Relaxed structures: amorphous Ge59Ba41 oxide

A learned potential made each cell by melting and quenching, and DFT then relaxed it at 0 K.

A cell of the glass, with its volume free (Ba16Ge23O62), relaxed in r2SCAN+rVV10:
101
Lattice="11.7742 0 0 0 11.7742 0 0 0 11.7742" pbc="T T T"
O 0.89 1.546 0.045
Ge 5.547 3.266 0.123
Ge 1.409 6.585 0.243
Ba 11.135 10.825 0.158
O 4.062 4.213 0.368
Ba 11.003 3.5 0.78
O 1.97 11.175 0.907
O 3.588 1.367 0.954
Ge 7.765 5.106 1.03
O 0.082 5.911 1.056
O 2.986 6.572 1.053
O 6.13 2.318 1.454
Ge 7.999 1.982 1.56
Ge 1.895 1.238 1.658
O 9.766 1.296 1.686
O 8.514 3.7 1.862
O 6.135 5.323 1.915
Ba 3.621 8.96 1.887
O 8.272 6.546 2.019
Ba 10.504 7.817 2.23
O 6.227 8.413 2.214
O 1.402 2.765 2.374
O 9.326 10.178 2.546
O 7.676 0.718 2.803
Ge 6.515 6.794 2.832
O 11.456 0.033 2.985
Ge 9.554 0.087 3.009
Ba 3.105 4.891 3.015
O 2.28 0.428 3.321
O 1.251 9.425 3.422
Ba 4.987 1.064 3.537
O 1.308 6.684 3.801
O 4.954 6.588 3.924
Ge 0.993 11.112 3.925
O 4.506 10.176 4.03
Ba 7.247 9.784 4.253
O 7.33 6.826 4.51
Ge 1.19 8.118 4.726
O 9.393 0.23 4.825
O 3.999 3.058 4.798
Ba 0.974 2.381 5.033
O 10.684 3.968 5.03
O 6.5 0.343 5.473
Ge 5.811 6.641 5.54
O 11.448 8.35 5.543
Ge 4.097 9.479 5.545
Ba 9.679 6.482 5.641
O 0.87 11.391 5.628
O 2.589 8.536 5.769
Ge 8.082 0.916 5.886
O 8.194 2.697 5.983
O 5.383 8.325 6.012
Ge 3.907 3.876 6.312
Ge 9.792 3.381 6.388
O 4.734 5.452 6.401
O 2.233 4.121 6.668
O 8.613 8.689 6.776
O 4.088 10.512 6.927
O 10.811 2.103 7.133
O 6.87 6.55 7.142
Ba 10.391 10.47 7.07
O 8.396 0.149 7.412
O 9.686 4.719 7.521
O 4.659 2.892 7.67
Ge 7.505 8.044 7.937
Ba 1.862 10.591 7.936
Ba 5.882 11.709 8.196
Ba 0.684 5.007 8.433
Ba 4.176 7.445 8.408
O 1.643 7.887 8.645
O 6.317 9.029 8.708
O 0.548 0.877 8.784
Ge 10.67 1.811 8.91
Ba 7.427 4.515 8.87
O 8.863 2.33 9.045
Ge 4.109 3.294 9.308
O 8.254 7.151 9.36
O 11.496 9.779 9.482
O 2.401 3.084 9.569
O 4.46 4.994 9.554
O 11.045 6.843 9.798
Ge 0.414 8.245 9.8
O 11.593 2.979 9.907
O 10.13 0.45 10.031
O 2.794 0.447 10.072
Ge 1.385 1.724 10.114
Ge 8.439 1.008 10.215
O 5.244 2.386 10.335
O 7.365 11.468 10.272
O 2.154 5.776 10.612
Ge 9.483 7.024 10.652
O 4.855 7.209 10.965
Ge 3.918 5.786 11.25
O 6.771 4.445 11.401
O 9.081 5.493 11.441
Ba 6.795 9.125 11.394
O 0.989 8.27 11.536
O 8.168 2.073 11.563
O 9.54 8.436 11.643
O 4.567 10.472 11.64
Ge 3.383 11.692 11.664

A cell of the glass, with its volume free (Ba16Ge23O62), relaxed in r2SCAN+rVV10:
101
Lattice="11.8737 0 0 0 11.8737 0 0 0 11.8737" pbc="T T T"
Ge 10.284 2.104 0.105
O 8.322 5.964 0.08
O 6.782 11.517 0.064
Ge 8.021 4.145 0.277
O 8.054 2.278 0.497
O 4.393 4.436 0.457
Ba 11.306 5.976 0.53
O 5.404 1.897 0.916
O 10.264 8.313 1.241
O 6.839 8.558 1.186
Ba 3.104 7.051 1.261
O 10.898 11.061 1.395
Ge 5.433 3.532 1.583
O 10.36 1.815 1.828
O 6.994 4.375 1.752
O 1.147 9.145 1.915
O 2.736 11.681 1.881
O 1.414 5.323 2.055
Ge 11.261 9.449 2.069
Ba 1.846 2.33 2.218
O 3.869 9.16 2.509
Ba 6.241 10.857 2.528
Ge 2.471 10.161 2.651
Ge 10.41 0.345 2.833
Ba 8.285 6.816 2.993
O 4.63 3.543 3.123
O 10.763 5.858 3.2
O 8.929 11.205 3.169
O 0.309 0.277 3.312
O 4.029 6.402 3.432
Ge 0.472 5.241 3.547
O 10.833 9.526 3.799
O 7.459 9.107 4.047
O 0.731 3.627 4.118
Ge 4.778 5.036 4.145
O 10.154 1.322 4.394
O 1.95 10.119 4.399
Ge 9.065 9.746 4.484
O 4.725 11.136 4.539
O 6.327 5.555 4.728
Ge 1.031 11.596 4.802
O 2.292 1.012 4.933
O 7.411 1.524 4.94
O 1.202 6.246 4.938
Ba 4.731 8.522 4.873
Ge 3.885 0.399 5.456
Ge 8.944 0.818 5.538
O 3.754 4.544 5.553
O 9.452 8.394 5.639
O 4.706 1.942 5.739
O 8.914 10.954 5.864
Ge 2.464 5.667 6.034
Ba 0.047 8.513 6.034
Ba 11.802 2.557 6.16
O 0.136 11.395 6.234
Ge 6.383 1.919 6.297
O 3.285 7.014 6.745
O 9.401 1.583 7.04
O 3.495 11.744 7.099
O 6.514 0.454 7.289
O 6.528 3.306 7.3
O 1.745 4.583 7.293
Ba 5.903 5.726 7.255
O 5.205 9.203 7.476
Ba 7.975 9.017 7.584
O 10.812 4.379 7.831
Ge 4.132 10.416 8.113
Ba 3.63 2.569 8.259
O 0.43 6.817 8.313
Ge 0.393 5.03 8.412
Ba 10.863 11.787 8.533
O 10.853 9.221 8.727
O 0.675 2.005 8.783
Ba 8.717 3.297 8.835
O 7.853 5.932 8.893
Ge 6.681 0.092 9.004
O 2.709 9.912 8.958
O 8.094 11.011 9.17
O 4.428 4.836 9.336
O 5.038 11.399 9.339
Ba 3.109 7.474 9.37
Ge 11.529 7.89 9.583
O 6.617 1.607 9.95
O 0.979 4.533 10.025
O 10.116 6.994 10.218
Ge 1.126 2.706 10.312
Ge 8.377 6.708 10.33
O 7.462 8.25 10.38
O 9.889 1.009 10.713
O 2.718 2.121 10.693
O 6.774 4.051 10.844
Ge 5.245 4.94 10.838
O 0.858 7.846 10.82
O 5.332 6.648 11.218
O 4.571 9.098 11.173
Ba 3.198 11.309 11.249
Ge 6.037 8.293 11.571
Ba 8.993 10.235 11.607
Ge 6.742 1.331 11.715
O 9.749 3.847 11.677
O 0.191 2.501 11.803

A cell of the glass, with its volume free (Ba16Ge23O62), relaxed in r2SCAN+rVV10:
101
Lattice="11.8225 0 0 0 11.8225 0 0 0 11.8225" pbc="T T T"
O 11.771 7.83 0.329
Ba 1.802 3.2 0.422
O 11.345 1.883 0.539
Ge 3.52 10.938 0.71
O 1.87 11.683 0.713
Ge 11.409 6.166 0.79
O 3.981 4.949 0.942
O 3.393 9.258 0.894
Ge 7.742 1.537 0.965
O 8.424 3.111 1.175
O 6.146 7.334 1.285
O 9.033 0.355 1.467
O 6.147 10.337 1.451
O 0.901 5.379 1.625
Ba 9.93 9.13 1.8
Ge 10.536 1.248 1.923
O 10.036 6.137 1.857
O 4.077 0.056 2.109
O 6.625 1.31 2.342
Ge 6.275 8.762 2.296
O 11.372 11.467 2.279
Ba 7.697 5.247 2.402
Ge 1.323 11.532 2.409
Ba 2.059 7.787 2.512
Ge 4.029 4.571 2.6
Ge 5.746 11.654 2.654
O 2.715 3.425 2.923
O 7.826 8.672 3.028
O 1.472 1.248 3.284
O 5.531 4.023 3.292
O 1.709 10.2 3.404
O 10.409 2.039 3.465
O 4.926 8.587 3.458
O 3.733 6.051 3.605
Ba 11.802 4.402 3.848
O 4.492 1.788 4.145
Ge 2.74 2.059 4.237
O 6.29 11.103 4.194
Ge 4.911 7.078 4.425
O 10.565 8.915 4.377
O 0.814 6.827 4.618
Ba 8.258 1.196 4.712
O 6.513 6.628 4.826
Ge 5.583 3.041 4.893
O 7.27 3.494 5.11
Ba 11.769 11.288 5.237
O 1.92 3.3 5.312
Ge 11.457 7.798 5.355
Ba 8.138 8.808 5.454
O 2.646 0.805 5.676
O 4.005 7.737 5.803
O 4.603 4.199 5.908
O 10.189 6.658 6.05
Ba 4.662 10.832 6.098
O 9.392 11.184 6.227
O 5.779 1.632 6.261
Ge 2.995 3.903 6.572
O 0.02 8.834 6.783
O 10.918 3.992 6.858
O 2.343 5.478 6.989
Ba 6.88 5.321 7.074
O 1.888 10.847 7.113
Ge 3.454 6.847 7.238
O 0.398 1.423 7.268
Ge 2.14 1.004 7.387
Ge 10.485 5.624 7.458
O 7.054 10.196 7.487
O 3.035 2.605 7.747
Ge 8.504 11.184 7.737
Ge 6.303 1.765 7.935
Ge 1.285 9.394 7.901
O 7.909 1.037 7.975
O 2.621 8.22 7.996
Ge 11.424 2.776 8.09
O 4.719 6.285 8.235
O 0.014 6.285 8.429
O 9.099 5.705 8.464
O 5.148 0.604 8.718
O 6.419 3.315 8.676
O 2.336 0.559 9.139
O 10.271 2.069 9.108
O 0.754 3.595 9.167
O 9.377 10.628 9.161
O 0.684 9.533 9.504
Ge 0.668 5.263 9.749
Ba 10.232 8.122 9.814
Ge 3.889 0.928 9.941
Ba 11.498 0.12 10.31
Ba 8.675 3.627 10.428
Ba 4.823 4.642 10.374
O 2.196 5.624 10.392
O 5.703 8.116 10.446
Ba 6.822 10.558 10.403
Ba 3.167 8.017 10.572
O 3.833 2.321 10.895
O 4.181 11.266 10.925
O 11.174 5.308 10.983
O 7.194 1.201 11.204
O 7.206 5.659 11.216
Ge 6.905 7.357 11.437
O 8.309 8.435 11.512

A cell of the glass, with its volume free (Ba16Ge23O62), relaxed in r2SCAN+rVV10:
101
Lattice="11.9862 0 0 0 11.9862 0 0 0 11.9862" pbc="T T T"
O 5.999 0.331 0.292
O 4.016 4.408 0.433
Ba 2.946 7.101 0.365
O 0.074 6.218 0.52
Ba 6.903 4.605 0.637
Ba 9.692 7.464 0.716
Ge 6.058 8.488 0.674
O 11.25 9.645 1.409
O 4.671 9.134 1.457
O 2.746 2.152 1.713
Ge 4.151 3.298 1.754
O 7.552 11.063 1.831
O 5.701 2.559 1.934
O 7.201 8.22 2.108
Ba 10.908 4.486 2.347
O 11.842 2.011 2.406
O 8.535 5.584 2.409
Ba 10.171 0.044 2.477
Ba 4.431 11.778 2.453
O 2.681 6.56 2.943
Ge 7.671 9.723 2.927
Ge 1.451 2.236 2.981
O 10.871 7.05 3.135
Ba 0.991 8.652 3.122
O 4.068 4.012 3.397
O 9.339 9.445 3.413
O 1.374 3.992 3.508
Ge 2.75 5.081 3.838
O 3.187 9.868 3.851
O 2.02 0.942 4.028
Ge 8.094 5.62 4.101
Ba 5.029 7.701 4.071
O 6.37 5.587 4.238
Ge 9.953 7.977 4.255
O 6.642 10.073 4.286
O 11.932 11.047 4.383
O 8.153 0.711 4.46
Ba 6.432 2.954 4.546
O 5.348 0.557 4.743
O 8.857 4.307 4.97
O 8.621 7.135 5.008
Ge 6.865 11.715 5.149
Ge 1.054 0.122 5.382
O 3.325 5.66 5.429
O 11.182 8.576 5.373
Ge 3.123 9.987 5.555
O 0.096 1.516 5.869
Ge 11.046 10.287 5.867
O 1.945 8.702 6.021
O 2.638 11.58 6.135
O 4.64 9.395 6.215
O 9.467 10.776 6.202
O 1.933 3.513 6.251
Ba 9.415 1.393 6.92
Ge 2.679 4.936 6.93
O 0.298 11.016 6.86
O 6.835 11.57 6.874
Ge 0.67 2.631 7.161
O 1.397 6.147 7.313
Ba 4.639 1.037 7.385
O 11.244 3.537 7.449
Ba 9.652 5.486 7.393
Ge 1.877 7.808 7.546
O 7.01 2.53 7.669
Ge 4.684 9.28 8.019
O 9.923 8.109 8.066
O 3.779 4.503 8.166
O 3.46 7.92 8.291
O 1.556 1.767 8.391
Ba 8.205 10.068 8.44
O 6.113 8.489 8.503
O 4.019 10.73 8.618
O 0.764 8.602 8.652
O 10.153 0.023 9.094
Ge 7.497 3.375 9.092
O 7.424 5.1 9.057
Ba 1.552 11.27 9.14
Ge 11.156 8.062 9.231
O 9.278 3.12 9.317
Ba 5.259 6.243 9.396
O 11.124 6.371 9.774
O 4.398 1.359 10.01
O 7.189 11.925 10.166
Ba 2.594 3.188 10.376
O 1.96 5.732 10.399
O 6.747 2.753 10.621
Ge 5.952 1.128 10.675
O 11.855 3.867 10.693
O 10.874 9.03 10.686
Ge 10.274 0.227 10.774
Ge 10.135 3.396 10.851
Ge 0.309 5.61 10.89
O 11.875 11.581 11.331
O 10.199 1.796 11.6
O 7.062 9.481 11.571
O 1.657 9.351 11.748
O 9.426 4.522 11.945
O 5.797 6.948 11.919
Ge 0.031 9.862 11.865
Ge 7.406 11.203 11.926
O 9.191 11.322 11.877

A cell of the glass, with its volume free (Ba16Ge23O62), relaxed in r2SCAN+rVV10:
101
Lattice="11.9742 0 0 0 11.9742 0 0 0 11.9742" pbc="T T T"
Ba 3.688 4.384 0.177
O 10.778 3.239 0.383
O 0.187 8.492 0.39
Ge 10.612 4.965 0.53
O 5.373 11.223 0.505
Ba 2.835 8.737 0.776
O 8.935 5.269 0.909
O 9.895 7.927 0.864
O 2.149 6.076 0.983
O 4.985 6.685 0.959
O 1.56 11.002 1.032
Ge 8.413 7.01 1.079
O 11.176 0.644 1.193
O 7.884 0.4 1.298
O 1.226 2.615 1.614
O 5.457 2.923 1.638
O 7.639 9.561 1.564
Ge 6.791 11.044 1.613
Ge 11.496 2.312 1.817
Ba 3.271 0.748 1.978
O 11.471 5.459 2.008
Ge 11.228 8.363 2.099
Ge 0.25 11.418 2.089
Ge 1.115 6.145 2.311
O 10.978 10.129 2.304
O 7.768 6.908 2.65
O 0.924 7.869 2.736
O 4.326 9.271 2.835
O 10.532 2.616 3.232
O 6.153 11.433 3.235
Ge 5.456 3.249 3.332
O 4.266 4.634 3.423
O 0.807 0.245 3.504
Ba 5.504 7.044 3.59
O 10.49 7.659 3.568
Ba 8.289 1.134 3.851
Ba 9.28 5.067 3.866
O 1.541 5.494 3.887
O 4.452 1.975 4.066
Ba 8.525 9.088 4.126
Ge 5.043 10.23 4.069
O 6.968 3.45 4.158
Ge 3.023 4.908 4.664
O 3.867 11.323 4.791
Ba 0.48 2.135 5.184
O 6.039 9.362 5.193
Ge 4.461 0.893 5.491
O 3.803 6.268 5.502
O 7.847 6.645 5.485
Ba 0.172 7.336 5.632
O 9.003 11.228 5.591
O 2.485 3.67 5.655
O 11.003 4.462 5.91
O 6.085 0.751 6.102
O 2.447 8.607 6.213
O 3.155 1.218 6.54
O 11.639 0.169 6.739
Ge 3.278 7.293 6.875
Ge 10.006 11.691 6.941
Ge 8.353 6.657 7.118
O 9.686 7.834 7.15
Ba 1.928 10.966 7.292
Ba 6.943 2.897 7.435
Ba 6.813 10.587 7.48
O 9.076 1.128 7.58
Ge 10.64 4.561 7.592
O 0.084 9.111 7.581
O 5.457 4.924 7.728
O 8.921 5.061 7.701
O 2.304 6.087 7.766
O 4.624 7.733 7.912
Ba 3.277 3.381 7.993
O 9.565 10.437 8.201
O 11.629 5.86 8.284
O 7.223 7.246 8.343
Ge 10.529 8.94 8.281
O 10.925 3.095 8.546
Ge 5.659 6.418 8.523
O 2.35 0.973 9.143
Ge 9.675 1.893 9.122
O 5.214 1.835 9.214
Ge 1.206 5.858 9.162
O 8.267 2.714 9.662
Ge 3.893 0.922 9.941
O 1.768 4.424 9.94
O 4.326 11.132 9.859
O 10.45 8.518 10.013
O 10.473 0.77 10.138
O 1.149 7.365 10.082
O 5.321 6.122 10.243
O 7.175 10.862 10.254
Ba 0.723 1.943 10.816
Ge 5.624 10.475 10.866
Ge 11.604 7.58 10.997
O 5.097 8.797 11.006
O 11.128 5.869 11.104
O 3.667 1.659 11.52
Ba 6.758 1.99 11.538
Ge 5.794 7.252 11.544
O 7.538 7.344 11.568
Ba 9.541 10.722 11.641

A cell of the glass, with its volume free (Ba16Ge23O62), relaxed in r2SCAN+rVV10:
101
Lattice="11.9214 0 0 0 11.9214 0 0 0 11.9214" pbc="T T T"
Ge 6.101 0.127 0.096
O 7.046 10.613 0.142
O 11.128 11.556 0.196
O 7.534 4.28 0.509
Ge 11.324 1.334 0.74
Ge 8.752 5.528 0.78
Ge 1.906 5.819 0.789
Ba 9.446 9.513 0.936
O 1.041 1.814 1.034
O 1.671 7.536 0.96
O 0.39 4.923 1.062
O 8.182 7.058 1.318
O 2.213 10.162 1.369
O 5.348 0.52 1.701
O 9.675 4.676 2.087
O 2.949 5.236 2.127
O 4.329 7.896 2.212
Ge 1.31 8.814 2.191
O 11.535 9.117 2.22
O 10.436 1.209 2.303
Ba 8.064 2.444 2.487
Ge 11.391 4.856 2.563
Ge 4.073 6.375 2.914
O 5.669 5.673 3.133
Ba 2.714 1.943 3.337
O 6.352 10.092 3.337
Ge 5.689 11.732 3.266
O 0.072 3.405 3.452
O 5.465 2.776 3.631
O 9.044 9.561 3.649
O 11.48 6.162 3.65
Ge 11.248 1.795 3.773
O 1.856 8.839 3.828
O 7.223 0.396 4.048
Ba 8.883 6.861 4.005
Ge 6.044 4.303 4.167
O 4.31 0.009 4.3
O 0.458 0.689 4.395
O 7.738 4.462 4.429
Ge 7.901 10.604 4.442
O 3.485 6.416 4.644
O 9.793 2.277 4.666
Ba 11.534 9.976 4.73
Ba 4.148 9.239 4.757
O 9.258 11.521 5.442
O 2.65 2.883 5.728
O 5.312 4.506 5.842
Ba 0.855 5.191 5.766
O 7.107 9.812 5.86
Ge 9.212 1.263 6.01
Ba 5.33 1.746 6.177
Ge 4.291 5.924 6.151
O 9.925 6.069 6.366
O 5.6 7.036 6.665
O 7.9 2.024 6.808
O 0.411 7.586 6.939
O 10.55 1.523 7.193
Ba 7.856 4.687 7.192
O 3.083 5.705 7.338
O 1.582 0.743 7.359
Ge 2.228 2.494 7.372
Ge 10.713 7.206 7.405
O 9.654 8.66 7.361
O 3.802 8.968 7.513
Ge 7.007 10.454 7.498
O 11.44 10.745 7.454
O 5.857 11.704 7.594
Ge 11.84 0.525 7.79
O 1.004 3.493 8.074
Ge 5.173 8.057 8.119
O 8.537 11.105 8.161
Ge 9.978 10.095 8.276
O 3.621 2.232 8.416
O 6.524 9.122 8.554
Ba 3.694 11.28 8.781
O 9.629 4.173 9.104
O 10.836 6.683 9.113
Ba 1.961 7.545 9.139
O 7.827 6.456 9.336
Ba 4.401 4.647 9.441
O 11.583 0.618 9.537
O 4.783 7.121 9.513
Ba 8.819 1.678 9.555
O 6.768 3.398 9.669
Ge 9.346 5.804 9.704
O 10.322 10.159 9.981
Ba 11.86 3.978 10.376
Ge 11.846 11.042 10.585
O 3.541 9.311 10.721
O 0.679 9.382 10.838
O 1.746 11.592 10.788
O 4.798 0.284 10.913
O 2.299 5.379 11.078
Ba 2.959 1.96 11.299
Ge 6.512 3.236 11.375
O 9.909 5.735 11.407
Ge 2.225 10.013 11.558
O 10.352 2.345 11.657
O 4.878 3.509 11.813
Ba 5.712 8.267 11.846
O 7.175 1.604 11.86
